Relaxed crystal structures

Mg3CdO4 (Pmn21), relaxed in r2SCANh:
{"group": "Pmn2_1", "cell": {"a": 6.691, "b": 5.784, "c": 5.256}, "sites": [["Mg", "2a", 0, 0.175, 0], ["Mg", "4b", 0.2488, 0.6642, 0.0007], ["Cd", "2a", 0, 0.8355, 0.5056], ["O", "2a", 0, 0.1975, 0.6254], ["O", "2a", 0, 0.8403, 0.0801], ["O", "4b", 0.2314, 0.3455, 0.1269]]}

CuMg23Cd7InO32 (Cm), relaxed in r2SCANh:
{"group": "Im", "cell": {"a": 11.633, "b": 13.351, "c": 10.454, "beta": 89.77}, "sites": [["Cu", "2a", 0.5688, 0, 0.5273], ["Mg", "2a", 0.5866, 0, 0.0138], ["Mg", "2a", 0.0868, 0, -0.0016], ["Mg", "2a", 0.0894, 0, 0.5], ["In", "2a", 0.4172, 0, 0.2708], ["Cd", "2a", 0.4263, 0, 0.7371], ["Cd", "2a", 0.9195, 0, 0.2554], ["Cd", "2a", 0.9175, 0, 0.7517], ["O", "2a", 0.1015, 0, 0.311], ["O", "2a", 0.0975, 0, 0.8106], ["O", "2a", 0.5904, 0, 0.2899], ["O", "2a", 0.5966, 0, 0.8253], ["O", "2a", 0.4171, 0, 0.0628], ["O", "2a", 0.4032, 0, 0.5135], ["O", "2a", 0.9213, 0, 0.0419], ["O", "2a", 0.9232, 0, 0.538], ["Mg", "4b", 0.3319, 0.1233, 0.0008], ["Mg", "4b", 0.3274, 0.1298, 0.4983], ["Mg", "4b", 0.8335, 0.1237, 0.0022], ["Mg", "4b", 0.832, 0.1229, 0.5005], ["Mg", "4b", 0.166, 0.1267, 0.2459], ["Mg", "4b", 0.1694, 0.1252, 0.7518], ["Mg", "4b", 0.6684, 0.1264, 0.2516], ["Mg", "4b", 0.6679, 0.1231, 0.7545], ["O", "4b", 0.1719, 0.1166, 0.0592], ["O", "4b", 0.1718, 0.1171, 0.5632], ["O", "4b", 0.6751, 0.1177, 0.0638], ["O", "4b", 0.6783, 0.1158, 0.5689], ["O", "4b", 0.3282, 0.1323, 0.3066], ["O", "4b", 0.3305, 0.1296, 0.8115], ["O", "4b", 0.8272, 0.1347, 0.3128], ["O", "4b", 0.8278, 0.1346, 0.8149], ["Mg", "4b", 0.414, 0.2523, 0.2479], ["Mg", "4b", 0.4131, 0.2488, 0.751], ["Cd", "4b", 0.0833, 0.2562, 0.0045], ["Cd", "4b", 0.081, 0.251, 0.5031], ["O", "4b", 0.4012, 0.2496, 0.0606], ["O", "4b", 0.402, 0.2501, 0.5626], ["O", "4b", 0.08, 0.2501, 0.2897], ["O", "4b", 0.0797, 0.2496, 0.79]]}

AgMg23Cd7GaO32 (Cm), relaxed in r2SCANh:
{"group": "Im", "cell": {"a": 11.53, "b": 13.383, "c": 10.534, "beta": 89.86}, "sites": [["Ga", "2a", 0.5875, 0, 0.5001], ["Mg", "2a", 0.5883, 0, -0.0012], ["Mg", "2a", 0.0883, 0, 0.0008], ["Mg", "2a", 0.0875, 0, 0.4993], ["Ag", "2a", 0.4132, 0, 0.2383], ["Cd", "2a", 0.4182, 0, 0.7676], ["Cd", "2a", 0.9163, 0, 0.2509], ["Cd", "2a", 0.9189, 0, 0.7536], ["O", "2a", 0.0964, 0, 0.3127], ["O", "2a", 0.0997, 0, 0.814], ["O", "2a", 0.6071, 0, 0.327], ["O", "2a", 0.6032, 0, 0.8118], ["O", "2a", 0.4204, 0, 0.0173], ["O", "2a", 0.4311, 0, 0.5466], ["O", "2a", 0.9196, 0, 0.0389], ["O", "2a", 0.9193, 0, 0.5408], ["Mg", "4b", 0.3324, 0.125, 0.0001], ["Mg", "4b", 0.3342, 0.124, 0.4999], ["Mg", "4b", 0.8317, 0.1248, -0.0007], ["Mg", "4b", 0.8326, 0.1234, 0.4992], ["Mg", "4b", 0.1696, 0.1246, 0.2516], ["Mg", "4b", 0.1677, 0.1255, 0.7499], ["Mg", "4b", 0.6662, 0.1257, 0.2511], ["Mg", "4b", 0.6681, 0.1262, 0.7518], ["O", "4b", 0.1726, 0.1164, 0.0642], ["O", "4b", 0.1738, 0.1146, 0.5641], ["O", "4b", 0.6721, 0.1156, 0.0649], ["O", "4b", 0.6682, 0.1109, 0.5621], ["O", "4b", 0.3242, 0.1391, 0.3186], ["O", "4b", 0.3259, 0.1365, 0.8128], ["O", "4b", 0.8262, 0.1341, 0.314], ["O", "4b", 0.8276, 0.134, 0.8123], ["Mg", "4b", 0.4119, 0.2483, 0.2499], ["Mg", "4b", 0.4121, 0.2509, 0.75], ["Cd", "4b", 0.0809, 0.2477, 0.0017], ["Cd", "4b", 0.0831, 0.2491, 0.5023], ["O", "4b", 0.4003, 0.2516, 0.0624], ["O", "4b", 0.4015, 0.2504, 0.5637], ["O", "4b", 0.0796, 0.2503, 0.2896], ["O", "4b", 0.0798, 0.2497, 0.791]]}

AgMg23Cd7InO32 (Cm), relaxed in r2SCANh:
{"group": "Im", "cell": {"a": 11.677, "b": 13.376, "c": 10.506, "beta": 89.89}, "sites": [["Ag", "2a", 0.5827, 0, 0.5092], ["Mg", "2a", 0.5869, 0, 0.0108], ["Mg", "2a", 0.0871, 0, -0.0019], ["Mg", "2a", 0.0896, 0, 0.5001], ["In", "2a", 0.414, 0, 0.2617], ["Cd", "2a", 0.4224, 0, 0.74], ["Cd", "2a", 0.9203, 0, 0.2558], ["Cd", "2a", 0.9171, 0, 0.7503], ["O", "2a", 0.1017, 0, 0.3118], ["O", "2a", 0.097, 0, 0.8107], ["O", "2a", 0.5876, 0, 0.2759], ["O", "2a", 0.5956, 0, 0.8209], ["O", "2a", 0.4162, 0, 0.0573], ["O", "2a", 0.3919, 0, 0.5294], ["O", "2a", 0.9225, 0, 0.0432], ["O", "2a", 0.9232, 0, 0.5372], ["Mg", "4b", 0.3307, 0.1241, -0.0007], ["Mg", "4b", 0.3254, 0.1294, 0.4996], ["Mg", "4b", 0.8352, 0.1234, 0.0023], ["Mg", "4b", 0.8362, 0.1257, 0.4994], ["Mg", "4b", 0.1656, 0.1266, 0.246], ["Mg", "4b", 0.1683, 0.1253, 0.751], ["Mg", "4b", 0.6689, 0.1272, 0.2472], ["Mg", "4b", 0.6695, 0.1253, 0.7573], ["O", "4b", 0.1723, 0.1154, 0.0604], ["O", "4b", 0.1695, 0.118, 0.5635], ["O", "4b", 0.6765, 0.1172, 0.0604], ["O", "4b", 0.6881, 0.1302, 0.5752], ["O", "4b", 0.3286, 0.1311, 0.3074], ["O", "4b", 0.3285, 0.1315, 0.8119], ["O", "4b", 0.8267, 0.1343, 0.3118], ["O", "4b", 0.83, 0.1348, 0.8166], ["Mg", "4b", 0.4141, 0.2517, 0.2477], ["Mg", "4b", 0.4128, 0.249, 0.7505], ["Cd", "4b", 0.0821, 0.2534, 0.0031], ["Cd", "4b", 0.0816, 0.2517, 0.5024], ["O", "4b", 0.4042, 0.2473, 0.0611], ["O", "4b", 0.4019, 0.2497, 0.5628], ["O", "4b", 0.079, 0.2491, 0.291], ["O", "4b", 0.0797, 0.2503, 0.7895]]}

TlAgMg23Cd7O32 (Cm), relaxed in r2SCANh:
{"group": "Im", "cell": {"a": 11.621, "b": 13.43, "c": 10.568, "beta": 90.21}, "sites": [["Tl", "2a", 0.5787, 0, 0.4964], ["Mg", "2a", 0.5896, 0, -0.0019], ["Mg", "2a", 0.0883, 0, 0.0012], ["Mg", "2a", 0.0859, 0, 0.4997], ["Ag", "2a", 0.4048, 0, 0.238], ["Cd", "2a", 0.4158, 0, 0.7744], ["Cd", "2a", 0.9165, 0, 0.2523], ["Cd", "2a", 0.9188, 0, 0.7516], ["O", "2a", 0.0965, 0, 0.3135], ["O", "2a", 0.0988, 0, 0.8146], ["O", "2a", 0.6081, 0, 0.2991], ["O", "2a", 0.603, 0, 0.8083], ["O", "2a", 0.4216, 0, 0.0152], ["O", "2a", 0.4048, 0, 0.5566], ["O", "2a", 0.9212, 0, 0.0405], ["O", "2a", 0.9186, 0, 0.5392], ["Mg", "4b", 0.3318, 0.1248, 0.0007], ["Mg", "4b", 0.3261, 0.127, 0.5018], ["Mg", "4b", 0.8343, 0.1244, -0.0012], ["Mg", "4b", 0.836, 0.1261, 0.4986], ["Mg", "4b", 0.1686, 0.1245, 0.2517], ["Mg", "4b", 0.1662, 0.1255, 0.7509], ["Mg", "4b", 0.67, 0.1288, 0.2443], ["Mg", "4b", 0.6707, 0.128, 0.755], ["O", "4b", 0.1734, 0.1149, 0.065], ["O", "4b", 0.1683, 0.116, 0.5653], ["O", "4b", 0.6748, 0.1167, 0.0588], ["O", "4b", 0.678, 0.1237, 0.5671], ["O", "4b", 0.3226, 0.14, 0.3199], ["O", "4b", 0.3239, 0.1378, 0.8139], ["O", "4b", 0.8276, 0.1347, 0.313], ["O", "4b", 0.8308, 0.134, 0.8131], ["Mg", "4b", 0.4125, 0.2475, 0.2506], ["Mg", "4b", 0.4125, 0.2499, 0.75], ["Cd", "4b", 0.0801, 0.2445, 0.0014], ["Cd", "4b", 0.081, 0.2501, 0.5011], ["O", "4b", 0.4022, 0.2493, 0.0635], ["O", "4b", 0.4018, 0.25, 0.5639], ["O", "4b", 0.0791, 0.2498, 0.29], ["O", "4b", 0.0801, 0.2506, 0.7911]]}

TlAgMg24Cd6O32 (Cm), relaxed in r2SCANh:
{"group": "Im", "cell": {"a": 11.582, "b": 13.379, "c": 10.539, "beta": 89.96}, "sites": [["Mg", "2a", 0.5875, 0, 0.5], ["Mg", "2a", 0.5897, 0, 0.0006], ["Mg", "2a", 0.09, 0, 0.0029], ["Mg", "2a", 0.0907, 0, 0.4969], ["Ag", "2a", 0.4202, 0, 0.2457], ["Cd", "2a", 0.4219, 0, 0.7631], ["Cd", "2a", 0.9162, 0, 0.2483], ["Tl", "2a", 0.9189, 0, 0.7537], ["O", "2a", 0.0956, 0, 0.3109], ["O", "2a", 0.0972, 0, 0.8121], ["O", "2a", 0.6093, 0, 0.3174], ["O", "2a", 0.6073, 0, 0.8132], ["O", "2a", 0.4225, 0, 0.0192], ["O", "2a", 0.4224, 0, 0.5502], ["O", "2a", 0.9211, 0, 0.034], ["O", "2a", 0.9212, 0, 0.5447], ["Mg", "4b", 0.3341, 0.124, 0.0008], ["Mg", "4b", 0.3343, 0.1221, 0.5007], ["Mg", "4b", 0.8336, 0.1265, 0.0022], ["Mg", "4b", 0.8318, 0.1262, 0.4972], ["Mg", "4b", 0.1697, 0.125, 0.25], ["Mg", "4b", 0.1707, 0.1277, 0.7492], ["Mg", "4b", 0.6679, 0.1245, 0.2502], ["Mg", "4b", 0.6684, 0.1267, 0.7495], ["O", "4b", 0.1735, 0.1162, 0.0626], ["O", "4b", 0.1729, 0.1148, 0.5644], ["O", "4b", 0.6753, 0.1166, 0.0628], ["O", "4b", 0.6755, 0.1157, 0.5646], ["O", "4b", 0.3222, 0.1406, 0.3189], ["O", "4b", 0.3269, 0.1358, 0.8138], ["O", "4b", 0.8295, 0.1344, 0.3117], ["O", "4b", 0.8322, 0.1331, 0.8118], ["Mg", "4b", 0.4151, 0.2448, 0.2488], ["Mg", "4b", 0.414, 0.2492, 0.7495], ["Cd", "4b", 0.0836, 0.2511, 0.0024], ["Cd", "4b", 0.0842, 0.2495, 0.5015], ["O", "4b", 0.4031, 0.2509, 0.0624], ["O", "4b", 0.4033, 0.2495, 0.5631], ["O", "4b", 0.0806, 0.2504, 0.2898], ["O", "4b", 0.0813, 0.2495, 0.7903]]}

CuMg24Cd7O31F (Cm), relaxed in r2SCANh:
{"group": "Im", "cell": {"a": 11.604, "b": 13.401, "c": 10.475, "beta": 89.83}, "sites": [["Mg", "2a", 0.5841, 0, 0.5179], ["Mg", "2a", 0.5859, 0, 0.0019], ["Mg", "2a", 0.0875, 0, 0.004], ["Mg", "2a", 0.0863, 0, 0.5052], ["Cu", "2a", 0.3555, 0, 0.2913], ["Cd", "2a", 0.4167, 0, 0.7744], ["Cd", "2a", 0.9179, 0, 0.2548], ["Cd", "2a", 0.9161, 0, 0.7589], ["O", "2a", 0.0961, 0, 0.3173], ["O", "2a", 0.0974, 0, 0.816], ["F", "2a", 0.6134, 0, 0.3266], ["O", "2a", 0.6043, 0, 0.8127], ["O", "2a", 0.4204, 0, 0.0207], ["O", "2a", 0.4201, 0, 0.5556], ["O", "2a", 0.9194, 0, 0.0416], ["O", "2a", 0.919, 0, 0.5453], ["Mg", "4b", 0.332, 0.1231, 0.0065], ["Mg", "4b", 0.3326, 0.1233, 0.5084], ["Mg", "4b", 0.8312, 0.1245, 0.0038], ["Mg", "4b", 0.8324, 0.1245, 0.5046], ["Mg", "4b", 0.1673, 0.1252, 0.2553], ["Mg", "4b", 0.1667, 0.1254, 0.7543], ["Mg", "4b", 0.6696, 0.1303, 0.254], ["Mg", "4b", 0.669, 0.1268, 0.7531], ["O", "4b", 0.1714, 0.1156, 0.0681], ["O", "4b", 0.1715, 0.1163, 0.5665], ["O", "4b", 0.6723, 0.1142, 0.0696], ["O", "4b", 0.6722, 0.1166, 0.5646], ["O", "4b", 0.3286, 0.1341, 0.3179], ["O", "4b", 0.3234, 0.1379, 0.8175], ["O", "4b", 0.8265, 0.133, 0.317], ["O", "4b", 0.8274, 0.1363, 0.8165], ["Mg", "4b", 0.4133, 0.2479, 0.253], ["Mg", "4b", 0.412, 0.2503, 0.7551], ["Cd", "4b", 0.0807, 0.2483, 0.0083], ["Cd", "4b", 0.0817, 0.2511, 0.5069], ["O", "4b", 0.4012, 0.2503, 0.0659], ["O", "4b", 0.4001, 0.2506, 0.5672], ["O", "4b", 0.0796, 0.25, 0.2936], ["O", "4b", 0.0792, 0.2505, 0.7945]]}

CuMg23Cd7GaO32 (Cm), relaxed in r2SCANh:
{"group": "Im", "cell": {"a": 11.491, "b": 13.379, "c": 10.509, "beta": 90.07}, "sites": [["Mg", "2a", 0.5794, 0, 0.5147], ["Ga", "2a", 0.5832, 0, 0.0192], ["Mg", "2a", 0.0841, 0, 0.0179], ["Mg", "2a", 0.084, 0, 0.5188], ["Cu", "2a", 0.383, 0, 0.3016], ["Cd", "2a", 0.4126, 0, 0.779], ["Cd", "2a", 0.9123, 0, 0.2716], ["Cd", "2a", 0.9138, 0, 0.7699], ["O", "2a", 0.0933, 0, 0.332], ["O", "2a", 0.0957, 0, 0.8307], ["O", "2a", 0.5865, 0, 0.3304], ["O", "2a", 0.6007, 0, 0.8408], ["O", "2a", 0.4258, 0, 0.0417], ["O", "2a", 0.416, 0, 0.5703], ["O", "2a", 0.9154, 0, 0.0581], ["O", "2a", 0.9153, 0, 0.5576], ["Mg", "4b", 0.331, 0.1241, 0.0223], ["Mg", "4b", 0.331, 0.123, 0.5185], ["Mg", "4b", 0.8289, 0.1241, 0.018], ["Mg", "4b", 0.8259, 0.1238, 0.517], ["Mg", "4b", 0.1676, 0.1232, 0.2687], ["Mg", "4b", 0.1657, 0.1257, 0.7693], ["Mg", "4b", 0.6565, 0.1223, 0.2707], ["Mg", "4b", 0.6647, 0.1273, 0.7683], ["O", "4b", 0.1697, 0.1153, 0.0817], ["O", "4b", 0.1703, 0.1156, 0.5821], ["O", "4b", 0.6643, 0.1108, 0.0789], ["O", "4b", 0.6664, 0.1148, 0.5828], ["O", "4b", 0.3275, 0.1341, 0.3315], ["O", "4b", 0.3243, 0.1361, 0.8351], ["O", "4b", 0.8192, 0.1336, 0.3298], ["O", "4b", 0.824, 0.1349, 0.8321], ["Mg", "4b", 0.41, 0.2489, 0.2678], ["Mg", "4b", 0.4076, 0.2513, 0.7688], ["Cd", "4b", 0.0787, 0.2493, 0.0204], ["Cd", "4b", 0.0778, 0.247, 0.5201], ["O", "4b", 0.3974, 0.2518, 0.0807], ["O", "4b", 0.3961, 0.2509, 0.5816], ["O", "4b", 0.077, 0.2486, 0.3088], ["O", "4b", 0.0773, 0.2491, 0.8074]]}

Mg23Cd7AuGaO32 (Cm), relaxed in r2SCANh:
{"group": "Im", "cell": {"a": 11.56, "b": 13.44, "c": 10.518, "beta": 89.72}, "sites": [["Ga", "2a", 0.5883, 0, 0.5013], ["Mg", "2a", 0.5869, 0, 0.0022], ["Mg", "2a", 0.0884, 0, 0.0004], ["Mg", "2a", 0.0867, 0, 0.4991], ["Au", "2a", 0.3559, 0, 0.2859], ["Cd", "2a", 0.4202, 0, 0.7756], ["Cd", "2a", 0.9121, 0, 0.2499], ["Cd", "2a", 0.9185, 0, 0.7547], ["O", "2a", 0.0913, 0, 0.3118], ["O", "2a", 0.0996, 0, 0.8128], ["O", "2a", 0.6089, 0, 0.3291], ["O", "2a", 0.6064, 0, 0.8143], ["O", "2a", 0.4198, 0, 0.0124], ["O", "2a", 0.4333, 0, 0.554], ["O", "2a", 0.9196, 0, 0.0376], ["O", "2a", 0.9188, 0, 0.5416], ["Mg", "4b", 0.3327, 0.124, 0.0014], ["Mg", "4b", 0.3356, 0.1245, 0.5042], ["Mg", "4b", 0.8316, 0.1246, -0.0002], ["Mg", "4b", 0.8323, 0.1231, 0.4985], ["Mg", "4b", 0.1648, 0.1256, 0.2507], ["Mg", "4b", 0.1686, 0.1251, 0.7494], ["Mg", "4b", 0.6651, 0.1248, 0.2524], ["Mg", "4b", 0.6683, 0.1256, 0.7527], ["O", "4b", 0.1715, 0.1169, 0.0638], ["O", "4b", 0.174, 0.1147, 0.562], ["O", "4b", 0.6724, 0.1155, 0.0658], ["O", "4b", 0.6687, 0.1113, 0.563], ["O", "4b", 0.3251, 0.1471, 0.3161], ["O", "4b", 0.3252, 0.1371, 0.8125], ["O", "4b", 0.8256, 0.1345, 0.3134], ["O", "4b", 0.828, 0.1339, 0.8125], ["Mg", "4b", 0.4156, 0.2534, 0.2462], ["Mg", "4b", 0.4116, 0.2507, 0.7509], ["Cd", "4b", 0.0816, 0.2485, 0.0012], ["Cd", "4b", 0.0838, 0.2502, 0.5029], ["O", "4b", 0.4007, 0.2522, 0.0604], ["O", "4b", 0.4021, 0.2508, 0.5635], ["O", "4b", 0.0794, 0.251, 0.29], ["O", "4b", 0.0808, 0.249, 0.7899]]}

CuMg23Cd7InO32 (P1), relaxed in r2SCANh:
{"group": "P1", "cell": {"a": 11.581, "b": 10.303, "c": 10.522, "alpha": 59.29, "beta": 89.96, "gamma": 55.86}, "sites": [["Cu", "1a", 0.3684, -0.001, 0.291], ["In", "1a", 0.5382, 0.2437, 0.1378], ["Mg", "1a", 0.5842, -0.0051, 0.5126], ["Mg", "1a", 0.5863, -0.0034, 0.0029], ["Mg", "1a", 0.0866, 0.0021, 0.0021], ["Mg", "1a", 0.0867, 0, 0.5046], ["Mg", "1a", 0.2083, 0.2466, 0.8829], ["Mg", "1a", 0.4556, 0.7534, 0.1288], ["Mg", "1a", 0.2107, 0.2446, 0.3849], ["Mg", "1a", 0.4564, 0.7535, 0.631], ["Mg", "1a", 0.7079, 0.2507, 0.8745], ["Mg", "1a", 0.9546, 0.7516, 0.1277], ["Mg", "1a", 0.7093, 0.248, 0.3832], ["Mg", "1a", 0.9541, 0.7518, 0.6277], ["Mg", "1a", 0.0452, 0.2487, 0.1311], ["Mg", "1a", 0.2938, 0.7534, 0.3774], ["Mg", "1a", 0.0415, 0.2513, 0.6277], ["Mg", "1a", 0.2911, 0.7538, 0.8765], ["Mg", "1a", 0.791, 0.7454, 0.3821], ["Mg", "1a", 0.5422, 0.2516, 0.6245], ["Mg", "1a", 0.7942, 0.7475, 0.8804], ["Mg", "1a", 0.1599, 0.4992, 0.0029], ["Mg", "1a", 0.6608, 0.5053, 0.4999], ["Mg", "1a", 0.1589, 0.501, 0.5032], ["Mg", "1a", 0.6638, 0.5013, 0.0029], ["Cd", "1a", 0.4162, 0.0006, 0.7736], ["Cd", "1a", 0.9234, -0.0074, 0.2573], ["Cd", "1a", 0.9164, 0, 0.7574], ["Cd", "1a", 0.8328, 0.4985, 0.7567], ["Cd", "1a", 0.3268, 0.5055, 0.2628], ["Cd", "1a", 0.832, 0.501, 0.2571], ["Cd", "1a", 0.326, 0.5059, 0.7464], ["O", "1a", 0.097, -0.0004, 0.3179], ["O", "1a", 0.0972, 0.0009, 0.8155], ["O", "1a", 0.5994, 0.9864, 0.3306], ["O", "1a", 0.6037, 0.001, 0.8138], ["O", "1a", 0.4191, 0.0006, 0.0191], ["O", "1a", 0.4182, -0.0007, 0.5598], ["O", "1a", 0.9181, 0.0015, 0.041], ["O", "1a", 0.9196, -0.001, 0.5452], ["O", "1a", 0.0549, 0.2325, 0.9525], ["O", "1a", 0.286, 0.7715, 0.1818], ["O", "1a", 0.0561, 0.2313, 0.4507], ["O", "1a", 0.2878, 0.7666, 0.6832], ["O", "1a", 0.5544, 0.234, 0.9455], ["O", "1a", 0.7865, 0.7713, 0.1827], ["O", "1a", 0.5551, 0.2321, 0.4456], ["O", "1a", 0.7886, 0.7661, 0.6852], ["O", "1a", 0.1967, 0.2678, 0.184], ["O", "1a", 0.4638, 0.7308, 0.4537], ["O", "1a", 0.1857, 0.2757, 0.6805], ["O", "1a", 0.4629, 0.7217, 0.9565], ["O", "1a", 0.6982, 0.2652, 0.1855], ["O", "1a", 0.9584, 0.7332, 0.45], ["O", "1a", 0.691, 0.272, 0.678], ["O", "1a", 0.962, 0.7303, 0.952], ["O", "1a", 0.1502, 0.5019, 0.8149], ["O", "1a", 0.6511, 0.4997, 0.316], ["O", "1a", 0.1477, 0.5014, 0.316], ["O", "1a", 0.6514, 0.4982, 0.8179], ["O", "1a", 0.8319, 0.4981, 0.0461], ["O", "1a", 0.3285, 0.502, 0.5376], ["O", "1a", 0.831, 0.4963, 0.5456], ["O", "1a", 0.3216, 0.5093, 0.0429]]}

CuMg23Cd7GaO32 (P1), relaxed in r2SCANh:
{"group": "P1", "cell": {"a": 11.561, "b": 10.284, "c": 10.481, "alpha": 59.32, "beta": 89.91, "gamma": 55.67}, "sites": [["Cu", "1a", 0.365, -0.0004, 0.2859], ["Ga", "1a", 0.5423, 0.2467, 0.1317], ["Mg", "1a", 0.5829, 0.0023, 0.503], ["Mg", "1a", 0.5853, -0.0013, 0.0096], ["Mg", "1a", 0.0862, 0.001, 0.0025], ["Mg", "1a", 0.086, 0.0007, 0.504], ["Mg", "1a", 0.2084, 0.2462, 0.8834], ["Mg", "1a", 0.455, 0.7545, 0.1298], ["Mg", "1a", 0.211, 0.2442, 0.3843], ["Mg", "1a", 0.4558, 0.7554, 0.6281], ["Mg", "1a", 0.7075, 0.2505, 0.8789], ["Mg", "1a", 0.9564, 0.7502, 0.1278], ["Mg", "1a", 0.7056, 0.2486, 0.3797], ["Mg", "1a", 0.9547, 0.7512, 0.6285], ["Mg", "1a", 0.0429, 0.2501, 0.1293], ["Mg", "1a", 0.2921, 0.7523, 0.378], ["Mg", "1a", 0.0415, 0.2513, 0.6286], ["Mg", "1a", 0.2948, 0.7485, 0.8788], ["Mg", "1a", 0.788, 0.7537, 0.3784], ["Mg", "1a", 0.5425, 0.2516, 0.6278], ["Mg", "1a", 0.7944, 0.7487, 0.8804], ["Mg", "1a", 0.1678, 0.4921, 0.0062], ["Mg", "1a", 0.6614, 0.5038, 0.5002], ["Mg", "1a", 0.1604, 0.4999, 0.5038], ["Mg", "1a", 0.6607, 0.5025, 0.0025], ["Cd", "1a", 0.4198, 0.0004, 0.772], ["Cd", "1a", 0.9179, -0.004, 0.2573], ["Cd", "1a", 0.9146, 0.0015, 0.7553], ["Cd", "1a", 0.8307, 0.5013, 0.7557], ["Cd", "1a", 0.3315, 0.5001, 0.261], ["Cd", "1a", 0.8315, 0.5018, 0.257], ["Cd", "1a", 0.3296, 0.5021, 0.7521], ["O", "1a", 0.0938, 0.0013, 0.316], ["O", "1a", 0.0981, -0.0026, 0.8163], ["O", "1a", 0.5991, 1.0145, 0.3102], ["O", "1a", 0.6049, 0.0018, 0.8202], ["O", "1a", 0.419, 0.0006, 0.0263], ["O", "1a", 0.4207, -0.0004, 0.5566], ["O", "1a", 0.9183, 0.0006, 0.0427], ["O", "1a", 0.9177, 0.0012, 0.5417], ["O", "1a", 0.054, 0.2326, 0.9508], ["O", "1a", 0.2862, 0.7685, 0.1824], ["O", "1a", 0.0566, 0.231, 0.4512], ["O", "1a", 0.2882, 0.767, 0.6825], ["O", "1a", 0.5563, 0.2335, 0.9599], ["O", "1a", 0.7888, 0.7696, 0.1837], ["O", "1a", 0.556, 0.2318, 0.4515], ["O", "1a", 0.786, 0.7703, 0.6818], ["O", "1a", 0.1944, 0.2682, 0.1832], ["O", "1a", 0.4629, 0.7313, 0.4511], ["O", "1a", 0.1877, 0.2733, 0.6814], ["O", "1a", 0.4614, 0.7265, 0.9553], ["O", "1a", 0.6838, 0.2698, 0.1782], ["O", "1a", 0.9594, 0.7319, 0.4511], ["O", "1a", 0.6906, 0.2727, 0.6816], ["O", "1a", 0.9667, 0.7268, 0.952], ["O", "1a", 0.1513, 0.5009, 0.8155], ["O", "1a", 0.6517, 0.4972, 0.3159], ["O", "1a", 0.151, 0.4997, 0.3157], ["O", "1a", 0.65, 0.5002, 0.817], ["O", "1a", 0.8292, 0.4996, 0.0446], ["O", "1a", 0.3288, 0.5011, 0.5419], ["O", "1a", 0.8286, 0.5017, 0.5425], ["O", "1a", 0.3423, 0.4855, 0.0489]]}

CuMg23Cd7GaO32 (Cm), relaxed in r2SCANh:
{"group": "Cm", "cell": {"a": 15.555, "b": 13.403, "c": 10.481, "beta": 132.17}, "sites": [["Cu", "2a", 0, 0, 0], ["Mg", "2a", 0.2193, 0, 0.9418], ["Mg", "2a", 0.7204, 0, 0.9396], ["Mg", "2a", 0.7217, 0, 0.4406], ["Mg", "4b", 0.0453, 0.251, 0.5148], ["Mg", "4b", 0.0473, 0.2485, 0.0148], ["Mg", "4b", 0.2977, 0.1245, 0.2689], ["Mg", "4b", 0.3009, 0.1257, 0.7725], ["Mg", "4b", 0.3021, 0.3745, 0.2704], ["Mg", "4b", 0.3022, 0.3757, 0.7726], ["Mg", "4b", 0.4654, 0.1231, 0.6838], ["Mg", "4b", 0.4646, 0.1249, 0.1835], ["Mg", "4b", 0.4663, 0.3763, 0.6884], ["Mg", "4b", 0.4691, 0.3766, 0.189], ["Cd", "2a", 0.0524, 0, 0.5449], ["Cd", "2a", 0.5487, 0, 0.518], ["Cd", "2a", 0.5507, 0, 0.0255], ["Cd", "4b", 0.2151, 0.252, 0.4357], ["Cd", "4b", 0.216, 0.2501, 0.9385], ["Ga", "2a", 0.2199, 0, 0.438], ["O", "2a", 0.0526, 0, 0.7928], ["O", "2a", 0.0645, 0, 0.334], ["O", "2a", 0.2355, 0, 0.2803], ["O", "2a", 0.2381, 0, 0.7718], ["O", "2a", 0.5523, 0, 0.8132], ["O", "2a", 0.5528, 0, 0.3087], ["O", "2a", 0.7287, 0, 0.7604], ["O", "2a", 0.7329, 0, 0.2638], ["O", "4b", 0.0332, 0.2521, 0.8139], ["O", "4b", 0.0349, 0.2499, 0.3164], ["O", "4b", 0.2139, 0.2504, 0.7224], ["O", "4b", 0.2139, 0.2507, 0.2229], ["O", "4b", 0.3012, 0.1106, 0.5823], ["O", "4b", 0.305, 0.3836, 0.588], ["O", "4b", 0.3055, 0.1157, 0.0899], ["O", "4b", 0.3082, 0.3851, 0.0887], ["O", "4b", 0.4589, 0.1337, 0.4912], ["O", "4b", 0.4594, 0.363, 0.4921], ["O", "4b", 0.4608, 0.136, 0.992], ["O", "4b", 0.4638, 0.366, 0.9955]]}
